Relaxed structures from a DFT study of interstitial H in amorphous In-Zn oxide (In:Zn = 1:1)

They can include metastable forms and reference structures, such as a clean host or a free molecule. Learned potentials proposed many of the starting structures, and made any amorphous part.

A periodic cell (HIn36O90Zn36, charge -1), relaxed in r2SCAN:
163
Lattice="12.7925 0 0 0 12.7925 0 0 0 12.7925" pbc="T T T"
O 4.983 1.528 0.124
Zn 9.093 9.758 0.067
O 2.914 3.963 0.299
O 4.029 9.117 0.288
O 8.478 5.963 0.369
In 12.555 0.86 0.503
O 11.401 6.43 0.549
O 1.812 1.362 0.629
Zn 4.825 3.343 0.736
In 6.623 6.891 0.674
O 11.941 3.108 0.779
In 0.247 8.09 0.762
O 7.321 9.006 0.846
O 8.623 2.753 0.925
In 5.743 12.554 0.989
O 3.807 11.879 1.071
O 10.564 0.71 1.198
O 1.581 6.603 1.22
O 1.429 10.056 1.304
O 7.714 0.071 1.41
Zn 12.353 4.986 1.522
Zn 9.744 6.278 1.845
O 9.542 10.223 1.887
In 3.402 9.831 2.072
In 10.384 2.693 2.185
Zn 2.362 3.446 2.164
In 2.467 0.137 2.263
Zn 7.455 1.908 2.303
O 0.426 12.585 2.381
O 5.829 2.937 2.509
In 9.568 12.229 2.525
O 6.085 6.587 2.631
O 12.274 8.633 2.588
O 0.858 4.495 2.823
O 10.513 4.769 2.808
O 8.971 7.662 2.93
In 7.658 9.556 2.88
Zn 2.204 6.223 3.016
Zn 10.492 8.901 3
In 0.276 10.52 3.019
O 5.453 9.839 3.081
O 2.809 1.885 3.304
O 3.596 4.787 3.272
O 5.666 0.001 3.365
O 8.994 1.443 3.443
O 3.215 8.067 3.465
In 5.739 4.772 3.618
O 2.807 11.309 3.662
O 11.291 11.646 3.789
O 11.645 2.22 3.912
Zn 12.419 0.487 4.031
In 4.715 1.688 4.046
In 5.277 7.926 4.042
O 8.381 11.284 4.043
Zn 0.176 3.615 4.381
Zn 4.756 11.152 4.487
O 7.551 4.299 4.699
Zn 10.484 5.134 4.66
Zn 7.121 12.53 4.704
Zn 8.896 7.667 4.914
O 7.186 8.629 4.897
Zn 9.899 1.97 5.037
O 10.327 9.094 4.977
O 0.865 9.684 4.986
H 8.005 5.041 5.146
O 1.768 6.249 5.106
O 5.023 3.333 5.249
O 5.01 6.251 5.303
In 3.265 4.707 5.412
In 10.087 11.157 5.437
In 2.385 8.188 5.474
O 0.772 0.193 5.627
O 1.699 3.29 5.628
O 3.868 0.328 5.727
In 2.092 11.315 5.738
O 11.978 4.606 5.784
Zn 2.296 1.477 5.851
O 9.462 6.172 5.873
O 3.694 9.823 5.874
Zn 12.047 9.1 5.967
O 6.063 11.306 5.998
O 7.237 1.106 6.085
O 10.326 0.419 6.228
In 6.802 3.151 6.441
Zn 0.381 5.99 6.482
In 7.221 9.659 6.783
O 11.623 10.817 6.94
In 10.45 3.398 7.03
O 12.24 7.555 7.033
O 8.67 11.103 7.023
Zn 12.143 0.316 7.075
In 5.39 0.078 7.289
In 5.5 6.195 7.333
Zn 0.929 3.333 7.434
O 3.78 4.759 7.471
O 7.125 4.881 7.548
In 8.646 0.402 7.602
O 2.892 7.667 7.557
In 10.386 6.917 7.684
O 5.897 8.339 7.677
O 1.872 10.787 7.824
O 2.295 1.756 7.867
O 12.105 2.338 7.876
O 5.59 2.2 7.951
O 9.273 8.634 7.958
In 3.744 9.565 8.01
O 0.973 5.137 8.232
Zn 10.111 10.483 8.295
O 10.383 4.938 8.424
O 8.829 2.462 8.514
Zn 0.093 10.721 8.502
O 4.233 11.676 8.594
In 3.782 2.922 8.707
O 0.209 12.708 8.831
O 6.917 12.762 8.846
In 2.804 6.059 9.008
In 2.357 12.709 9.093
In 8.378 4.656 9.244
O 9.682 12.356 9.339
O 5.044 6.29 9.393
Zn 12.258 5.237 9.504
O 11.485 10.198 9.689
In 12.644 1.734 9.847
In 6.22 8.009 9.818
Zn 8.99 8.55 9.891
O 7.451 9.73 9.885
In 6.346 1.73 9.991
O 8.19 6.668 10.033
O 11.328 6.857 9.966
O 4.335 9.238 10.004
O 4.323 1.309 10.148
Zn 9.523 1.513 10.066
O 3.401 4.242 10.258
O 6.811 3.764 10.473
Zn 4.511 11.129 10.545
In 7.784 11.693 10.514
O 1.758 1.648 10.619
Zn 11.863 8.581 10.646
O 0.036 3.836 10.727
Zn 5.199 4.991 10.857
O 2.487 6.747 10.988
O 2.679 11.733 11.04
Zn 11.009 11.683 10.96
O 7.938 1.093 11.19
O 11.06 1.57 11.178
O 9.598 4.347 11.178
Zn 1.922 3.461 11.37
Zn 3.573 8.191 11.513
In 9.951 6.442 11.611
O 9.934 8.556 11.606
O 0.538 8.978 11.744
Zn 11.205 3.46 11.831
O 5.723 7.641 11.791
O 5.985 11.427 11.829
In 3.236 0.799 11.972
O 9.302 11.506 11.974
O 12.583 12.059 11.992
Zn 1.237 10.772 12.16
In 7.819 4.044 12.377
Zn 2.506 5.777 12.6
Zn 5.815 9.587 12.56
Zn 8.984 0.661 12.767
O 5.843 4.855 12.762

A periodic cell (HIn36O90Zn36, charge -1), relaxed in HSE06:
163
Lattice="12.7925 0 0 0 12.7925 0 0 0 12.7925" pbc="T T T"
Zn 9.072 9.751 0.061
O 4.919 1.51 0.18
O 2.905 3.968 0.293
O 4.048 9.079 0.307
O 8.475 5.963 0.37
In 12.538 0.825 0.523
O 1.788 1.292 0.591
O 11.409 6.414 0.574
Zn 4.83 3.349 0.725
In 6.624 6.89 0.655
O 11.92 3.075 0.789
In 0.255 8.078 0.78
O 8.614 2.749 0.912
O 7.306 8.992 0.854
In 5.728 12.553 0.981
O 3.832 11.828 1.128
O 10.548 0.691 1.201
O 1.636 6.658 1.24
O 1.45 10.059 1.327
O 7.688 0.07 1.414
Zn 12.303 4.944 1.554
Zn 9.734 6.265 1.857
O 9.501 10.245 1.885
In 3.417 9.823 2.071
In 2.47 0.122 2.237
In 10.367 2.669 2.182
Zn 2.367 3.48 2.175
Zn 7.446 1.913 2.292
O 0.435 12.573 2.396
O 5.829 2.96 2.507
In 9.553 12.232 2.537
O 6.076 6.567 2.605
O 12.255 8.672 2.562
O 0.853 4.514 2.826
O 10.486 4.739 2.817
O 8.98 7.677 2.916
In 7.65 9.566 2.873
Zn 2.208 6.236 3.037
Zn 10.478 8.941 2.991
In 0.289 10.52 3.02
O 5.459 9.836 3.095
O 2.822 1.88 3.241
O 3.601 4.798 3.294
O 5.668 0.036 3.369
O 8.989 1.443 3.436
O 3.24 8.088 3.492
In 5.743 4.773 3.621
O 2.799 11.32 3.68
O 11.28 11.638 3.786
O 11.646 2.211 3.9
Zn 12.415 0.476 4.034
In 4.697 1.708 4.028
In 5.294 7.909 4.009
O 8.376 11.29 4.05
Zn 0.179 3.611 4.382
Zn 4.735 11.186 4.464
O 7.54 4.311 4.71
Zn 10.466 5.077 4.686
Zn 7.115 12.551 4.697
Zn 8.911 7.674 4.891
O 7.186 8.626 4.87
Zn 9.9 1.964 5.038
O 10.325 9.105 4.97
O 0.87 9.671 4.981
O 1.801 6.268 5.124
O 5.031 3.336 5.237
H 8 5.043 5.159
O 5.035 6.263 5.305
In 3.282 4.715 5.422
In 10.082 11.155 5.438
In 2.413 8.201 5.485
O 0.773 0.19 5.638
O 1.723 3.292 5.619
O 3.888 0.37 5.715
In 2.065 11.306 5.734
O 11.995 4.603 5.789
Zn 2.296 1.473 5.876
O 9.448 6.174 5.859
O 3.669 9.852 5.914
Zn 12.041 9.094 5.96
O 6.039 11.331 5.983
O 7.259 1.116 6.091
O 10.317 0.403 6.234
In 6.799 3.147 6.432
Zn 0.392 5.998 6.476
In 7.169 9.683 6.712
O 11.609 10.803 6.937
In 10.443 3.388 7.048
O 12.221 7.542 7.018
O 8.649 11.071 7.005
Zn 12.135 0.336 7.078
In 5.374 0.09 7.28
In 5.542 6.193 7.323
Zn 0.93 3.354 7.414
O 3.805 4.769 7.465
In 8.635 0.377 7.597
O 7.13 4.856 7.555
O 2.873 7.697 7.576
In 10.379 6.902 7.658
O 5.952 8.329 7.667
O 1.849 10.81 7.828
O 2.308 1.766 7.876
O 5.587 2.196 7.934
O 12.114 2.354 7.883
O 9.311 8.609 8.003
In 3.684 9.597 8.033
O 0.997 5.149 8.234
Zn 10.101 10.454 8.29
O 10.372 4.944 8.416
O 8.825 2.436 8.525
Zn 0.063 10.745 8.504
O 4.201 11.716 8.586
In 3.795 2.921 8.707
O 0.2 12.728 8.835
O 6.901 12.747 8.83
In 2.832 6.067 8.998
In 2.334 12.719 9.086
In 8.39 4.658 9.249
O 9.649 12.325 9.322
O 5.064 6.306 9.366
Zn 12.287 5.254 9.508
O 11.481 10.191 9.701
In 12.658 1.756 9.842
In 6.222 8.024 9.802
In 6.385 1.741 9.945
Zn 8.995 8.506 9.918
O 11.343 6.839 10.008
O 4.345 9.265 9.985
O 7.468 9.702 9.98
Zn 9.523 1.469 10.064
O 8.19 6.641 10.051
O 4.37 1.364 10.171
O 3.423 4.253 10.234
O 6.841 3.759 10.468
Zn 4.505 11.16 10.537
In 7.772 11.685 10.506
O 1.777 1.67 10.58
O 0.042 3.837 10.728
Zn 11.86 8.578 10.666
Zn 5.228 4.998 10.829
O 2.526 6.736 10.981
Zn 10.997 11.654 10.975
O 2.677 11.765 11.037
O 11.076 1.562 11.146
O 7.926 1.065 11.174
O 9.611 4.351 11.194
Zn 1.936 3.487 11.342
Zn 3.603 8.194 11.5
In 9.971 6.429 11.63
O 9.945 8.531 11.637
Zn 11.213 3.435 11.828
O 5.732 7.63 11.77
O 0.534 8.969 11.776
O 5.973 11.432 11.829
In 3.228 0.834 11.939
O 9.282 11.499 11.966
O 12.562 12.039 12.016
Zn 1.227 10.77 12.183
In 7.834 4.055 12.373
Zn 5.817 9.584 12.547
Zn 2.522 5.802 12.622
O 5.859 4.847 12.74
Zn 8.954 0.634 12.77

A periodic cell (In36O90Zn36), relaxed in r2SCAN:
162
Lattice="12.7925 0 0 0 12.7925 0 0 0 12.7925" pbc="T T T"
O 4.975 1.5 0.147
Zn 9.068 9.738 0.102
O 2.887 3.943 0.36
O 8.443 5.98 0.388
O 4.08 8.893 0.412
In 12.557 0.882 0.58
O 11.349 6.421 0.602
O 1.825 1.313 0.655
In 6.575 6.884 0.731
O 11.939 3.143 0.802
Zn 4.791 3.336 0.761
In 0.264 8.114 0.772
O 8.587 2.712 0.878
O 7.309 9.002 0.906
In 5.746 12.514 0.997
O 3.835 11.791 1.102
O 10.564 0.709 1.192
O 1.436 6.481 1.236
O 1.446 10.045 1.287
O 7.714 0.052 1.372
Zn 12.485 5.032 1.454
Zn 9.716 6.178 1.899
O 9.588 10.152 1.911
In 3.407 9.77 2.108
In 10.346 2.728 2.153
In 2.491 0.085 2.265
Zn 7.415 1.904 2.28
Zn 2.35 3.437 2.268
O 0.428 12.539 2.384
O 5.787 2.911 2.506
In 9.554 12.173 2.456
O 12.316 8.648 2.611
O 6.095 6.542 2.699
O 0.799 4.45 2.898
In 7.658 9.491 2.936
O 10.244 4.669 2.966
O 8.953 7.607 2.986
Zn 10.515 8.753 2.979
Zn 2.173 6.19 3.052
O 5.422 9.782 3.142
In 0.34 10.502 3.066
O 3.588 4.764 3.304
O 8.954 1.379 3.365
O 2.78 1.819 3.373
O 5.664 12.74 3.388
O 3.167 7.992 3.514
In 5.834 4.712 3.708
O 2.716 11.244 3.657
O 11.244 11.749 3.846
O 11.612 2.158 3.873
Zn 12.518 0.488 4.038
In 4.729 1.654 4.041
O 8.379 11.254 4.014
In 5.258 7.884 4.11
Zn 12.765 3.674 4.434
Zn 4.779 11.086 4.55
O 7.677 4.049 4.675
Zn 9.491 4.88 4.726
Zn 7.123 12.484 4.73
Zn 9.995 1.57 4.847
Zn 8.868 7.626 4.978
O 7.191 8.65 4.963
O 10.39 8.987 4.973
O 0.849 9.668 5.049
O 1.646 6.188 5.159
O 4.981 3.296 5.265
O 5.003 6.189 5.328
In 3.206 4.675 5.419
In 10.079 10.987 5.358
In 2.325 8.123 5.524
O 0.795 0.184 5.651
O 3.859 0.254 5.719
O 1.585 3.296 5.662
Zn 2.307 1.498 5.773
O 11.587 4.378 5.839
In 2.126 11.294 5.763
O 3.7 9.765 5.859
Zn 12.065 9.052 6.027
O 7.307 1.103 6.065
O 9.331 6.21 6.069
O 6.098 11.28 6.063
In 6.803 3.164 6.399
Zn 0.171 5.799 6.439
O 10.424 1.059 6.559
In 7.288 9.66 6.904
O 11.617 10.944 6.902
O 8.746 11.206 6.932
O 12.228 7.471 7.039
Zn 12.254 0.308 7.144
In 5.383 0.07 7.298
In 10.665 3.228 7.336
In 5.471 6.173 7.356
O 3.737 4.733 7.482
In 8.618 0.429 7.619
Zn 1.084 3.269 7.573
O 7.048 4.833 7.612
O 2.913 7.635 7.57
In 10.361 6.913 7.744
O 5.881 8.322 7.676
O 2.413 1.704 7.821
O 1.899 10.732 7.824
O 5.629 2.174 7.94
O 9.32 8.733 7.919
In 3.794 9.521 8.001
O 12.306 2.285 8.121
O 0.926 5.114 8.235
Zn 10.146 10.582 8.288
O 8.906 2.528 8.446
O 10.394 4.924 8.508
Zn 0.132 10.684 8.509
O 4.261 11.632 8.598
In 3.834 2.918 8.711
O 0.288 12.637 8.888
O 6.924 12.766 8.852
In 2.767 6.041 9.018
In 2.424 12.694 9.082
In 8.361 4.693 9.24
O 9.697 12.379 9.33
O 5.016 6.293 9.417
Zn 12.27 5.226 9.573
O 7.438 9.793 9.653
O 11.5 10.205 9.677
In 6.242 8.002 9.8
Zn 8.99 8.617 9.853
Zn 9.508 1.525 10.046
In 6.336 1.726 10.008
O 8.203 6.728 9.96
O 11.319 6.858 9.997
O 4.344 9.211 10.024
O 4.337 1.272 10.138
In 12.666 1.544 10.072
O 3.403 4.226 10.267
O 6.813 3.757 10.477
Zn 4.52 11.097 10.549
In 7.78 11.679 10.517
O 1.827 1.674 10.614
Zn 11.842 8.58 10.643
O 0.051 3.848 10.818
Zn 5.189 4.988 10.863
O 2.478 6.733 11.022
Zn 11.001 11.639 10.998
O 2.699 11.728 11.056
O 7.941 1.073 11.155
O 10.97 1.629 11.227
O 9.568 4.388 11.197
Zn 1.92 3.484 11.39
Zn 3.646 8.132 11.524
In 9.919 6.473 11.642
O 9.883 8.584 11.579
Zn 11.189 3.514 11.848
O 5.813 7.66 11.782
O 0.47 9.041 11.767
O 5.996 11.365 11.835
O 12.617 12.202 11.896
In 3.245 0.8 11.972
O 9.299 11.482 11.976
Zn 1.219 10.818 12.155
In 7.793 4.07 12.388
Zn 2.492 5.753 12.626
Zn 5.792 9.561 12.613
Zn 8.986 0.72 12.752
O 5.807 4.857 12.767
